Relaxed surfaces of Y6Ir2O (P21/c)

Miller indices refer to the conventional cell with roughly a = 6.4 Å, b = 7.1 Å, c = 11.2 Å, beta = 123.4°. A slab's termination, or an adsorbate's site, needn't be the most stable one. Unless it was free, the lattice is the bulk crystal's, which may come from another functional.

A (12-3) slab (16 Ir, 8 O and 48 Y atoms, net moment 5.1 μB), relaxed in r2SCAN with the first 32 atoms held:
72
Lattice="11.7317 0 0 -4.0315 14.0755 0 0 0 25.1059" pbc="T T F"
Y 9.957 2.966 10.645
Ir 3.85 11.63 10.572
Y 3.541 5.444 10.818
Y 3.188 1.954 10.936
Y 6.38 3.305 10.95
O 10.211 0.59 11.032
Y -1.722 11.951 11.114
Y 1.471 13.302 11.128
Y 1.118 9.812 11.246
Y 6.433 12.29 11.419
Ir 0.809 3.626 11.491
Ir 5.847 7.047 11.707
Y 8.49 6.021 11.844
Y 0.248 6.419 11.839
O 4.408 3.524 12.317
Y 8.568 0.628 12.794
Y 0.326 1.027 12.789
Ir 2.969 0 12.926
Ir 8.007 3.421 13.142
Y -1.649 8.832 13.214
Y 3.666 11.311 13.387
Y 3.314 7.82 13.505
Y 6.506 9.172 13.519
O -1.395 6.457 13.601
Y 2.435 3.742 13.683
Y 5.628 5.093 13.697
Y 5.275 1.603 13.815
Y -1.141 4.081 13.989
Ir 0.935 9.493 14.061
Ir 5.973 12.913 14.276
Y -3.116 11.887 14.414
Y 0.373 12.285 14.409
Y 7.766 3 7.695
Y 4.345 3.193 7.761
Ir 10.318 2.849 8.031
Y 6.01 10.943 8.081
Ir 3.361 5.653 8.232
Y -1.097 10.279 8.311
Y -0.439 13.645 8.315
Y 2.227 11.482 8.404
Y 9.809 5.862 8.547
Y 1.391 7.595 8.627
Y 1.068 3.954 8.717
Y 6.09 6.553 8.727
O 6.094 8.859 8.775
Ir 5.712 1.279 9.13
Ir 8.28 11.844 9.126
Y 0.097 0.556 9.177
Y 8.421 0.057 9.305
O 0.232 11.833 9.681
Ir -1.046 8.13 10.066
Y 7.945 9.146 10.181
Y 4.382 8.879 10.294
O 4.531 9.316 14.944
Y 8.658 6.527 15.419
Y 0.345 6.92 15.375
Ir 3.137 5.751 15.493
Ir 8.23 9.284 15.506
Y 2.681 0.489 15.934
O -1.319 12.245 15.89
Y 10.668 0.997 16.058
Y 7.863 3.03 16.052
Y 3.432 13.652 16.127
Y 2.541 9.649 16.22
Y 5.854 10.879 16.239
Y 5.198 7.496 16.343
Ir 5.283 1.346 16.379
Ir 10.351 4.711 16.568
Y -1.24 10.16 16.582
O 8.712 1.175 16.786
Y 4.48 3.866 16.893
Y 1.048 3.972 16.929

A (122) slab (20 Ir, 10 O and 60 Y atoms, net moment 2.7 μB), relaxed in r2SCAN:
90
Lattice="13.256 0 0 -2.1786 14.4785 0 0 0 26.5204" pbc="T T F"
Y 10.909 1.201 7.817
Ir 10.433 3.827 8.156
Y 9.328 9.948 8.244
Y 7.471 3.027 8.26
Y 6.39 11.689 8.538
Y 11.188 6.506 8.649
Y 10.948 13.177 8.593
O 13.038 1.078 8.898
O 3.662 7.271 8.923
O 6.386 1.126 9.013
Y 4.69 5.354 8.997
Y -0.508 10.141 8.961
Y -0.162 3.453 9.119
Y 3.057 13.635 9.064
Ir 2.726 3.584 9.191
Ir 8.229 13.508 9.293
Y 1.627 6.77 9.373
Y 8.015 6.707 9.868
Ir 0.511 12.846 9.911
Y 1.87 1.029 9.957
Ir 7.438 9.521 10.07
Y 4.646 8.76 10.157
Y 8.182 0.511 10.348
Y 5.134 2.202 10.593
Ir 6.925 4.302 10.631
Y 9.947 3.9 10.712
O 10.223 6.395 10.734
Ir 0.13 8.498 11.142
Y 11.768 0.732 11.167
Y 10.362 8.749 11.259
Y 8.618 11.788 11.331
Y 1.747 10.676 11.394
Y 2.291 4.08 11.73
Y -1.248 12.153 11.8
Y 5.11 11.901 11.861
Ir -0.418 3.385 11.994
Y 12.279 6.156 12.033
Ir 6.604 0.107 12.55
Y 5.466 5.819 12.529
Y 1.652 13.919 12.575
Y 7.076 9.171 12.837
Y 2.303 7.495 12.913
Ir 4.075 9.61 12.938
Y 7.543 2.715 13.075
O 0.513 11.617 13.26
O 7.141 11.617 13.26
Y 8.917 6.04 13.446
Y 0.902 1.26 13.608
Ir 10.207 13.624 13.582
Y 7.206 14.063 13.684
Y -0.626 9.315 13.946
Y 10.994 2.936 13.991
Ir 9.857 8.648 13.971
Y 4.181 2.599 14.488
Ir 3.622 5.37 14.527
Y 2.274 11.08 14.72
Y 9.172 11.333 14.659
Y 0.913 4.675 14.79
Y -0.721 12.557 15.127
Y 5.664 11.446 15.19
Y 6.099 0.006 15.261
Ir 3.075 0.258 15.378
Y 4.693 8.023 15.353
O 6.237 2.36 15.787
Y 6.514 4.855 15.808
Ir 9.536 4.453 15.889
Y 11.327 6.553 15.927
Y 8.278 8.244 16.172
Y 9.636 14.474 16.364
Ir 6.844 13.713 16.45
Y 1.335 7.726 16.564
Ir 0.515 10.387 16.61
Y 8.445 2.048 16.652
Y 1.577 1.986 17.147
Ir 6.053 9.725 17.227
Ir 0.478 5.171 17.329
Y 3.366 5.302 17.401
Y 11.771 3.402 17.524
O 10.074 7.629 17.508
Y 11.225 9.599 17.456
O 12.798 1.484 17.598
O 3.423 7.677 17.623
Y 1.534 13.093 17.559
Y 5.272 2.249 17.871
Y 3.334 10.057 17.927
Y 7.891 11.545 17.982
Y 8.99 5.728 18.261
Y 4.954 13.285 18.276
Ir 6.027 4.928 18.364
Y 5.552 7.554 18.703
